Relaxed point defects in BeZn3Te4 (P63mc)

Each is one defect in a periodic cell, named by the atoms that it adds and removes. Nearby atoms may have rearranged, and its site needn't be the most stable one. Unless it was free, the lattice is the bulk crystal's, which may come from another functional.

One interstitial H atom (Be6HTe24Zn18, charge +1), loosely relaxed in HSE06:
49
Lattice="8.4155 0 -6.9406 -4.2078 7.288 -6.9406 4.2078 7.288 6.9406" pbc="T T T"
Te 2.041 6.02 -7.778
Te 6.42 6 -7.788
Te 4.253 9.842 -7.793
Be 0.047 4.872 -6.976
Zn 6.371 8.503 -6.963
Be 4.393 12.113 -6.955
Zn 6.337 1.244 -6.932
Zn 4.232 4.818 -6.947
Zn -2.066 8.477 -6.949
Zn 2.152 8.513 -6.921
Te 8.466 4.821 -4.559
Te 0.007 4.835 -4.543
Te 4.242 12.12 -4.538
Te 6.214 1.257 -4.302
Te 4.229 4.72 -4.3
Te -1.994 8.532 -4.313
Te 2.009 8.546 -4.302
Te 6.426 8.565 -4.329
Te 8.431 12.005 -4.311
Zn 6.382 6.047 -3.633
Be 4.219 2.414 -3.515
Zn 8.423 2.429 -3.488
Zn -0.008 2.451 -3.469
Zn -2.067 6.029 -3.483
Zn 2.086 6.032 -3.526
Zn 10.498 6.053 -3.464
Be 0.001 9.667 -3.486
Zn 4.214 9.72 -3.487
Be 8.421 9.703 -3.504
Zn 2.181 13.335 -3.503
Zn 6.31 13.328 -3.475
Te 4.256 2.373 -1.071
Te 0.029 9.7 -1.059
Te 8.453 9.696 -1.061
Te 6.738 6.144 -0.957
Te 1.949 6.069 -0.882
Te 4.221 9.853 -0.852
Te 2.25 13.281 -0.868
Te 0.039 2.556 -0.841
Te 10.526 6.031 -0.833
H 5.489 5.059 -0.581
Be -0.003 4.864 -0.049
Zn 2.109 8.553 0.027
Zn 0.077 12.087 0.002
Zn 6.341 8.642 0.052
Zn 3.693 4.543 0.184
Te 2.007 8.548 2.645
Te 4.217 4.708 2.686
Te 6.415 8.555 2.652

One interstitial H atom (Be6HTe24Zn18, atomic moments summing to 0.6 μB), relaxed in HSE06:
49
Lattice="8.4155 0 -6.9406 -4.2078 7.288 -6.9406 4.2078 7.288 6.9406" pbc="T T T"
Te 2.043 6.011 -7.773
Te 6.415 6.018 -7.78
Te 4.239 9.843 -7.791
Zn -2.068 8.461 -6.951
Zn 6.364 8.523 -6.965
Be 4.392 12.136 -6.969
Zn 6.326 1.224 -6.943
Zn 4.241 4.852 -6.914
Zn 2.113 8.522 -6.941
Te 8.443 4.806 -4.568
Te -0.002 4.822 -4.541
Te 4.22 12.118 -4.542
Te 6.203 1.245 -4.304
Te 4.221 4.712 -4.274
Te -2.008 8.516 -4.311
Te 1.999 8.537 -4.307
Te 6.42 8.564 -4.334
Te 8.425 11.995 -4.312
Zn 6.38 6.043 -3.591
Be 4.195 2.382 -3.497
Zn 8.409 2.423 -3.483
Zn -2.079 6.018 -3.474
Zn 2.072 6.026 -3.495
Zn 10.483 6.024 -3.454
Be -0.011 9.66 -3.475
Zn 4.206 9.72 -3.484
Be 8.422 9.697 -3.494
Zn 2.117 13.295 -3.523
Zn 6.293 13.314 -3.474
Te 4.211 2.346 -1.07
Te 8.498 9.774 -1.056
Te 6.938 6.255 -1.047
Te 0.046 9.682 -1.046
Te 1.928 6.005 -0.867
Te 2.267 13.263 -0.876
Te 0.032 2.534 -0.846
Te 10.58 6.004 -0.82
Te 4.238 9.815 -0.846
H 5.295 5.437 -0.414
Be -0.018 4.845 -0.054
Zn 2.118 8.486 0.009
Zn 6.413 8.606 -0.002
Zn 0.116 12.073 0
Be 4.258 12.129 -0.04
Zn 3.924 4.652 0.08
Te 1.999 8.525 2.641
Te 6.402 8.526 2.619
Te 4.174 4.669 2.679
Zn 4.201 9.715 3.461

One interstitial H atom (Be6HTe24Zn18, charge -1), loosely relaxed in HSE06:
49
Lattice="8.4155 0 -6.9406 -4.2078 7.288 -6.9406 4.2078 7.288 6.9406" pbc="T T T"
Zn 6.241 5.987 -10.48
Te 2.042 6.014 -7.803
Te 6.429 6.02 -7.821
Te 4.272 9.864 -7.803
Zn 2.112 8.54 -7.055
Zn 6.316 1.269 -6.96
Zn 4.255 4.85 -6.877
Zn 6.396 8.513 -6.937
Te -0.063 4.832 -4.592
Te 4.189 12.185 -4.557
Te 8.399 4.888 -4.529
Te 2.118 8.667 -4.443
Te 8.33 11.994 -4.372
Te 6.207 1.31 -4.322
Te 4.044 4.802 -4.271
Te -2.065 8.476 -4.347
Te 6.414 8.522 -4.292
Zn 0.017 2.466 -3.482
Be 4.207 2.501 -3.531
Zn 8.43 2.484 -3.494
Zn 6.244 5.99 -3.51
Be 8.388 9.714 -3.507
Zn 4.264 9.795 -3.475
Zn 6.258 13.376 -3.503
Zn 1.638 6.35 -3.338
Be 0.059 8.573 -3.168
H 0.103 7.269 -2.63
Te 4.24 2.497 -1.086
Te 8.434 9.756 -1.066
Te 0.046 9.704 -1.04
Te 6.45 6.036 -0.868
Te 10.453 6.06 -0.867
Te 2.234 13.328 -0.904
Te 0.045 2.578 -0.846
Te 2.059 6.028 -0.78
Te 4.225 9.849 -0.848
Be 8.459 4.895 -0.054
Zn 0.034 12.147 -0.073
Be 4.226 12.169 -0.077
Zn 2.193 1.244 -0.042
Be 0.03 4.895 -0.025
Zn 2.093 8.526 0.039
Zn 6.367 8.536 -0.017
Zn 4.273 4.88 0.078
Te 6.43 8.585 2.625
Te 4.181 4.718 2.654
Te 1.993 8.602 2.661
Zn 2.12 6.081 3.403
Zn 6.249 6.062 3.383
